Computed properties of TiAsPO6F2 (P3m1)

TiAsPO6F2 was modelled from TiP2O6F2 (P-3m1; itself a constructed crystal) by replacing 50% of the P by As in an ordered pattern.

HSE06+D3: hybrid DFT (VASP), gave the structure
r2SCAN+D3(BJ): meta-GGA DFT (our DFT code), relaxed for itself
SevenNet-l3i5+D3(BJ): machine-learned potential, relaxed for itself

Computing times, on virtual CPUs of a shared AMD EPYC server
Method | k-points | One run
HSE06+D3 (VASP) | 3×3×2 | not given
r2SCAN+D3(BJ) (our DFT code) | 6×6×4 | 36 s on 1 CPU
HLE17 (VASP) | 6×6×4 | not given
HISS (our DFT code) | 3×3×3 | 53 s on 1 CPU
HSE06+BSE (VASP) | 7×7×5 | not given
SevenNet-l3i5+D3(BJ) | n/a | under 1 s on 1 CPU
One run is the wall time to compute the 11-atom cell from scratch, at fixed geometry with those k-points, plus any analysis of its bands, orbitals and charges, which differs between methods. Semilocal runs correct the energies, forces and stresses of HSE06+D3 (VASP) for a coarse k-mesh, and a single run's time leaves them out. The time of a method with +BSE in its name includes its semilocal bands and screening, but not the run whose gap it borrows.

A machine-learned potential finds that this structure, once disturbed, distorts and gains at least 19 meV per atom. The formation energy's elemental references include orthorhombic P. HSE06+D3 (VASP): In tests on layered crystals, this functional mostly had a layer's own lattice within 1%, but put the layers 2 to 3% too far apart. The HSE06+D3 k-mesh is coarse, which can put its gap about 0.1 eV off.

The crystal is trigonal, P3m1 (No. 156), with a = 5.347 Å, c = 6.032 Å. Its sites are O 3d (0.1614, 0.3228, 0.183), 3d (0.3523, 0.1762, 0.812); F 1b (1/3, 2/3, 0.533), 1c (2/3, 1/3, 0.492); As 1b (1/3, 2/3, 0.252); P 1c (2/3, 1/3, 0.748); Ti 1a (0, 0, 0.988).

Method | Band gap (eV) | Formation energy (eV/atom) | Volume per atom (Å³)
HSE06+D3 | 4.16 | n/a | 13.58
r2SCAN+D3(BJ) | 2.83 | −2.418 | 13.22
SevenNet-l3i5+D3(BJ) | n/a | −2.216 | 13.69

In HSE06+D3 the gap is direct; the valence edge is mainly O p; the conduction edge is mainly Ti d. Local-orbital LDA in the program SIESTA has no result, as it relaxes the crystal to another structure. TASK in the program GPAW has no result, as it didn't converge within the allowed steps. Excitons were added by the Bethe-Salpeter equation (HSE06+BSE, in VASP), on r2SCAN bands moved rigidly to the gap of HSE06+D3. In tests, such excitons' binding energies lay 10 to 90% above those of published calculations. The ions are held still. In a polar crystal their screening weakens the real binding, at times severalfold if it is well under 1 eV. The equation's k-mesh and limited bands can put its refractive index 5% off, or 10% near the absorption edge. HSE06's gap is often 1 to 3 eV too narrow in a wide-gap crystal, and about 1 eV in a thin film, which puts the excitons too low by as much, and an index up to 15% too high. In HSE06+BSE, the lowest direct exciton's binding energy is 1.30 eV, the lowest bright exciton's energy is 3.48 eV and the mean refractive index at 589 nm is 1.87. The binding energy counts from the smallest direct gap, and that exciton is dark or weak.

At 0 K, HSE06+D3 finds it unstable, with imaginary vibration at the zone centre (down to 88i cm⁻¹).